Relaxed point defects in AlIn3As4 (I-42m)

Each is one defect in a periodic cell, named by the atoms that it adds and removes. Nearby atoms may have rearranged, and its site needn't be the most stable one. Unless it was free, the lattice is the bulk crystal's, which may come from another functional.

One interstitial In atom (Al6As24In19, charge +2, atomic moments summing to 0.6 μB), relaxed in r2SCAN:
49
Lattice="2.9983 -8.9949 -5.9881 2.9983 8.9949 -5.9881 8.9949 -2.9983 5.9881" pbc="T T T"
In 6.222 -2.855 -8.784
As 4.492 1.53 -7.484
As 4.416 -4.445 -7.444
As 7.697 -1.404 -7.295
Al 3.078 2.908 -6.102
In 6.016 -6.024 -6
Al 3.032 8.93 -5.966
Al 8.984 -2.964 -5.918
In 5.987 0.046 -5.91
In 11.941 0.034 -5.93
As 4.425 -7.583 -4.577
As 7.56 -4.428 -4.561
As 4.426 -1.59 -4.564
As 4.425 4.429 -4.586
As 13.58 -4.488 -4.538
As 10.432 -1.582 -4.501
As 7.608 1.599 -4.535
In 6.059 -8.931 -3.031
In 3.041 -5.988 -3.026
In 9.01 -5.964 -2.989
In 5.991 -3.01 -2.996
In 11.999 -3.036 -2.987
In 3.026 -0.025 -2.987
In 8.969 -0.028 -2.978
In 5.956 2.947 -3.032
As 7.253 4.707 -1.567
As 1.423 -1.425 -1.455
As 10.574 1.434 -1.458
As 7.448 -7.392 -1.435
As 4.576 -4.581 -1.434
As 10.577 -4.563 -1.42
As 7.411 -1.441 -1.433
As 4.587 1.409 -1.435
As 10.407 -10.728 -1.281
In 8.828 3.182 -0.241
Al 6.004 -5.99 -0.02
Al 11.989 -5.991 -0.016
In 3.019 -2.975 -0.048
In 8.979 -3.007 -0.016
Al 6.017 -0.009 -0.029
As 10.597 -7.43 1.418
As 7.43 -4.59 1.424
As 4.576 -1.396 1.401
As 10.571 -1.433 1.439
As 7.441 1.433 1.432
In 10.428 1.536 1.548
In 5.977 -3.006 2.9
In 9.031 -5.995 2.957
In 8.793 -0.23 3.177

In in place of one As atom (Al6As23In19, charge -2), loosely relaxed in r2SCAN:
48
Lattice="2.9983 -8.9949 -5.9881 2.9983 8.9949 -5.9881 8.9949 -2.9983 5.9881" pbc="T T T"
In 5.997 -2.945 -8.999
In 9.001 0.012 -8.962
In 6.015 2.997 -8.955
As 4.451 -4.367 -7.438
As 7.609 -1.613 -7.377
As 4.383 1.608 -7.362
Al 3.015 -2.98 -6.001
Al 9.035 -2.999 -5.96
In 6.012 0.002 -6.01
In 6.006 -5.986 -5.933
In 4.353 -7.641 -4.593
As 13.514 -4.445 -4.604
As 4.436 -1.562 -4.552
As 10.467 -1.551 -4.56
As 7.607 1.583 -4.587
As 4.406 4.436 -4.562
As 7.638 -4.396 -4.542
In 8.978 -6.014 -2.968
In 6.001 -3.026 -2.999
In 12.025 -2.981 -2.99
In 3.01 0.004 -2.97
In 9.005 -0.005 -3.009
In 6.011 2.993 -3.035
As 10.513 -10.591 -1.496
As 1.388 -1.467 -1.495
As 4.615 1.45 -1.456
As 7.42 4.573 -1.451
As 7.465 -7.45 -1.375
As 10.585 -4.562 -1.439
As 4.563 -4.536 -1.387
As 7.428 -1.424 -1.444
As 10.56 1.426 -1.432
Al 11.906 5.927 -0.119
In 9.083 -8.969 0.031
Al 6.021 -5.987 -0.037
In 2.99 -2.956 0.007
In 9.001 -3 -0.002
Al 5.978 -0.02 -0.023
Al 11.95 -0.005 0.033
In 8.94 2.964 0.013
As 10.608 -7.37 1.449
As 7.413 -4.583 1.411
As 4.582 -1.424 1.428
As 7.38 1.39 1.443
As 10.54 -1.418 1.472
In 8.984 -6.019 2.94
In 5.975 -3.005 2.934
In 8.986 0.025 3.037

In in place of one As atom (Al6As23In19, charge -1, atomic moments summing to 0.6 μB), relaxed in r2SCAN:
48
Lattice="2.9983 -8.9949 -5.9881 2.9983 8.9949 -5.9881 8.9949 -2.9983 5.9881" pbc="T T T"
In 5.994 -2.958 -9.023
In 8.983 0.085 -8.849
In 6.057 2.955 -8.826
As 4.464 -4.376 -7.447
As 7.577 -1.598 -7.389
As 4.375 1.568 -7.352
In 6.059 -5.969 -5.969
Al 3.033 -3.005 -5.996
Al 9.042 -2.984 -5.983
In 5.998 -0.013 -5.972
In 4.35 -7.622 -4.683
As 13.494 -4.462 -4.607
As 7.645 -4.378 -4.556
As 10.453 -1.559 -4.551
As 7.61 1.577 -4.585
As 4.409 4.429 -4.573
As 4.424 -1.577 -4.534
In 9.004 -5.992 -2.992
In 6.016 -3.015 -3.004
In 12.011 -3.005 -2.993
In 3.002 0.012 -2.976
In 8.994 -0.009 -2.997
In 6.018 2.998 -3.049
As 10.501 -10.581 -1.523
As 1.384 -1.468 -1.509
As 4.624 1.451 -1.481
As 7.416 4.581 -1.466
As 7.501 -7.399 -1.353
As 10.589 -4.578 -1.42
As 4.602 -4.519 -1.361
As 7.418 -1.427 -1.426
As 10.562 1.419 -1.442
Al 11.852 5.894 -0.148
In 9.075 -9.006 0.035
Al 6.038 -5.974 0.004
In 2.958 -2.958 -0.003
In 9.007 -2.997 0
Al 5.965 -0.004 -0.025
Al 11.95 0 0.024
In 8.933 2.959 -0.013
As 7.431 -4.564 1.441
As 4.492 -1.358 1.423
As 7.383 1.392 1.433
As 10.666 -7.462 1.454
As 10.547 -1.414 1.46
In 9.01 -6.058 2.936
In 5.933 -2.97 2.918
In 8.995 0.03 3.021

One interstitial Al atom (Al13As48In36, charge +3), relaxed in r2SCAN:
97
Lattice="-8.9949 -8.9949 -5.9881 8.9949 -8.9949 -5.9881 5.9966 -5.9966 11.9762" pbc="T T T"
As 1.423 -16.537 -10.54
In -0.026 -14.99 -8.974
As 1.582 -19.554 -7.395
As -4.409 -13.573 -7.424
As 1.552 -13.561 -7.428
Al 2.892 -14.995 -5.985
In -5.977 -12.007 -6
In -0.033 -12.002 -5.987
In 5.997 -11.79 -5.988
As -1.583 -13.588 -4.559
As 4.465 -13.595 -4.585
As -4.388 -10.431 -4.564
As 1.581 -10.435 -4.582
As -1.535 -7.618 -4.599
As 4.416 -7.564 -4.561
As 4.378 -19.612 -4.513
As 1.556 -16.432 -4.543
As 7.61 -10.373 -4.508
In -2.998 -6.007 -3.188
In -6.056 -9.086 -3.083
In 2.967 -17.999 -2.981
In -0.028 -15.009 -2.994
In -3.009 -12.041 -2.999
In 9.019 -11.992 -2.988
In 0.023 -9.007 -2.998
In 5.983 -8.958 -2.987
In 3.015 -5.992 -2.988
In 2.933 -11.913 -2.904
In 5.998 -14.991 -2.798
As -1.387 -10.625 -1.477
As 4.534 -16.606 -1.394
As 1.421 -13.455 -1.435
As 7.461 -13.378 -1.387
As 4.605 -10.569 -1.427
As -4.533 -7.398 -1.402
As 1.441 -7.436 -1.447
As 7.412 -7.414 -1.427
As -1.471 -4.604 -1.403
Al 6.004 -23.97 0.003
In 2.994 -20.979 0
Al 5.994 -17.997 0.028
In 2.985 -15 0.041
In 9 -15.004 0.038
Al 0.004 -12.027 0.001
Al 5.992 -11.991 0.033
In -2.998 -9.204 0.003
In 3.016 -8.993 0.007
In 8.964 -8.994 0.006
Al -3 -6.001 0.002
Al 0.101 -6 0
Al 5.99 -6.002 0.001
As 4.57 -19.417 1.434
As 1.409 -16.587 1.442
As 7.405 -16.567 1.443
As -1.42 -13.435 1.429
As 4.568 -13.417 1.438
As 10.565 -13.406 1.436
As 1.417 -10.576 1.405
As 7.415 -10.575 1.442
As -1.464 -7.397 1.405
As 4.587 -7.429 1.431
As 1.441 -4.564 1.444
In 3 -17.996 2.991
In 8.969 -17.99 2.998
In -0.007 -15.012 2.992
In 5.986 -14.989 3.002
In 11.998 -14.958 2.992
In -2.995 -12.036 2.992
In 2.989 -12.001 2.992
In 8.989 -11.993 2.998
In 5.995 -9.003 2.997
In 3.02 -6.009 2.979
In 0.06 -9.094 3.072
As 4.415 -16.42 4.546
As 10.377 -16.369 4.517
As 1.566 -13.582 4.542
As 7.57 -13.572 4.547
As 4.406 -10.419 4.543
As 1.569 -7.548 4.544
As 13.568 -13.57 4.571
As -1.617 -10.428 4.554
As 10.4 -10.423 4.565
As 7.566 -7.589 4.559
As 4.414 -4.438 4.56
Al 2.995 -15.001 5.958
Al 8.986 -14.964 5.995
In -0.002 -12.002 5.956
In 5.998 -11.987 5.952
Al 2.992 -8.997 5.958
Al 8.986 -8.996 5.994
In 6.002 -6.009 5.981
Al 2.994 -3.025 5.982
As 1.535 -10.381 7.385
As 7.567 -10.443 7.421
As 4.378 -7.563 7.408
In 6.05 -8.907 8.891
As 7.409 -7.43 10.568

As in place of one Al atom (Al11As49In36, charge +2), relaxed in r2SCAN:
96
Lattice="-8.9949 -8.9949 -5.9881 8.9949 -8.9949 -5.9881 5.9966 -5.9966 11.9762" pbc="T T T"
As 1.428 -16.567 -10.533
In -0.062 -14.964 -8.955
As 1.585 -19.571 -7.382
As -1.581 -16.403 -7.388
As -4.425 -13.558 -7.427
As 1.585 -13.582 -7.44
In 0.006 -17.982 -5.956
Al -3.011 -14.972 -5.967
Al 3.005 -14.99 -5.992
In 0.003 -11.998 -5.994
In 5.97 -12.024 -6.046
Al 2.978 -8.994 -5.988
In -5.966 -12.019 -5.922
As 1.593 -16.402 -4.55
As -1.568 -13.568 -4.557
As 4.429 -13.566 -4.551
As -4.391 -10.416 -4.555
As 1.578 -10.423 -4.559
As -1.566 -7.574 -4.557
As 4.398 -7.568 -4.555
As 4.418 -19.576 -4.533
As 7.573 -10.418 -4.539
In 3.006 -17.98 -2.985
In 0.007 -14.986 -2.995
In 6.001 -14.997 -2.991
In -2.976 -12.004 -2.983
In 2.995 -11.992 -2.998
In 9.067 -12.022 -2.964
In -5.967 -9.067 -2.967
In 0.002 -9 -2.998
In 5.969 -8.926 -2.965
In -3 -6.022 -3.005
In 2.981 -5.991 -2.976
As 4.593 -10.577 -1.455
As 1.428 -19.411 -1.434
As -1.406 -16.575 -1.441
As 4.572 -16.559 -1.426
As 1.426 -13.412 -1.437
As 7.423 -13.401 -1.448
As -1.419 -10.567 -1.435
As -4.587 -7.424 -1.444
As 1.421 -7.427 -1.433
As -1.423 -4.597 -1.437
Al 0.004 -17.984 0.006
Al 6.002 -17.966 -0.001
In 2.996 -14.978 0.007
In 9.008 -14.984 -0.002
Al -5.974 -12.013 0.02
Al 0.017 -11.979 -0.015
Al 6.01 -11.984 -0.005
In -3 -9.007 0.001
In 3.013 -8.994 -0.007
Al 0 -6.017 -0.002
As 0.001 -0.002 -0.002
In 2.972 -20.957 0.06
As 4.578 -19.386 1.433
As 1.413 -16.565 1.446
As 7.419 -16.55 1.43
As -1.416 -13.413 1.398
As 4.588 -13.406 1.422
As 1.434 -10.57 1.424
As 7.422 -10.571 1.436
As -1.431 -7.418 1.428
As 4.581 -7.422 1.431
As 1.425 -4.6 1.433
As 10.587 -13.412 1.457
In 2.998 -17.968 3.007
In 8.98 -17.992 2.973
In 11.968 -15.066 2.967
In 5.999 -14.976 2.994
In 0.03 -14.923 2.967
In -2.927 -11.967 2.966
In 3.022 -11.977 2.975
In 8.992 -11.993 3.001
In 0.016 -8.984 2.971
In 6.001 -8.994 2.995
In 3.013 -6.016 3.002
As -1.569 -16.418 4.539
As 1.606 -13.564 4.549
As 13.566 -13.566 4.539
As 4.422 -4.421 4.549
As 4.431 -16.407 4.552
As 10.393 -16.418 4.556
As 7.573 -13.559 4.56
As -1.57 -10.391 4.551
As 4.427 -10.414 4.553
As 1.572 -7.573 4.551
In 0.032 -11.966 5.922
Al 3.021 -14.988 5.986
In 5.997 -11.982 5.994
Al 2.982 -9.014 5.966
In 6.005 -6.005 5.957
As 1.573 -10.428 7.427
As 7.581 -10.4 7.436
As 4.414 -7.582 7.384
In 5.932 -9.022 8.951

As in place of one In atom (Al12As49In35, charge +2), relaxed in r2SCAN:
96
Lattice="-8.9949 -8.9949 -5.9881 8.9949 -8.9949 -5.9881 5.9966 -5.9966 11.9762" pbc="T T T"
As 1.37 -16.487 -10.455
As 0.005 -14.989 -8.982
As -1.492 -16.352 -7.506
As 1.499 -13.622 -7.512
In 0.074 -18.002 -5.984
Al 2.987 -15.061 -6
Al -2.977 -14.912 -6.004
In -0.062 -11.974 -5.987
In 5.989 -12.025 -5.992
Al 8.924 -8.972 -5.973
As 4.428 -19.569 -4.563
As 4.379 -13.59 -4.581
As -4.445 -10.382 -4.557
As 1.583 -10.445 -4.585
As 7.576 -10.446 -4.559
As -1.561 -7.566 -4.565
As 4.386 -7.583 -4.55
As 1.584 -16.418 -4.524
As -1.578 -13.55 -4.529
In 5.997 -9.007 -3.054
In 3.024 -18.013 -2.976
In 0.012 -14.976 -2.97
In 5.975 -15.022 -2.993
In -3.019 -11.96 -2.976
In 3.019 -11.983 -2.995
In 8.992 -12.029 -2.996
In 0.003 -9.008 -3.014
In -2.959 -5.991 -2.995
In 2.969 -5.994 -2.992
In -5.981 -8.994 -2.926
As 1.452 -19.411 -1.397
As -1.402 -16.567 -1.429
As 4.577 -16.61 -1.384
As -4.564 -13.423 -1.44
As 1.449 -13.401 -1.428
As 7.392 -13.423 -1.443
As -1.406 -10.572 -1.439
As 10.577 -10.605 -1.442
As 4.605 -10.541 -1.433
As -4.538 -7.41 -1.432
As 1.415 -7.432 -1.44
As -1.404 -4.566 -1.428
As 4.546 -4.565 -1.43
Al 0.013 -17.986 0.015
Al 6.069 -18.003 0.015
In -2.982 -14.988 -0.001
In 3.019 -14.979 0.01
In 9.016 -14.977 -0.036
Al 0.015 -11.988 -0.001
Al 6.01 -11.981 0.002
In -2.971 -9.005 0.009
In 3.003 -8.985 -0.002
Al 0.002 -6.005 -0.004
In 2.975 -2.982 0.019
As 1.458 -16.578 1.438
As 7.426 -16.534 1.424
As -1.395 -13.422 1.429
As 4.577 -13.388 1.439
As 10.573 -13.412 1.428
As 1.43 -10.564 1.429
As 7.438 -10.542 1.415
As -1.421 -7.414 1.436
As 4.638 -7.417 1.378
As 1.428 -4.589 1.427
As 4.632 -19.486 1.523
In 9.005 -17.979 2.922
In 0.016 -14.992 3.001
In 6.009 -14.952 2.992
In 11.966 -15.02 2.977
In -2.989 -12.007 2.969
In 2.992 -11.974 3.009
In 9.022 -11.976 2.992
In 0.022 -8.979 2.984
In 6.015 -8.983 2.992
In 3.04 -5.997 2.96
In 2.989 -17.976 3.06
As 13.554 -13.576 4.527
As -1.573 -10.418 4.529
As 4.433 -10.4 4.547
As 1.607 -7.564 4.533
As 10.394 -16.451 4.56
As -1.574 -16.352 4.602
As 4.418 -16.368 4.552
As 1.555 -13.554 4.578
As 7.584 -13.54 4.551
Al 2.989 -14.962 6.002
Al 8.979 -15 5.966
In 11.983 -12.061 5.993
In 6.005 -11.966 5.991
In 0.015 -11.922 5.988
Al 3.025 -8.973 5.975
Al 3.017 -3.017 5.991
As 1.619 -10.408 7.42
As 7.574 -10.385 7.439
As 4.436 -7.563 7.423
In 6.002 -8.958 9.01
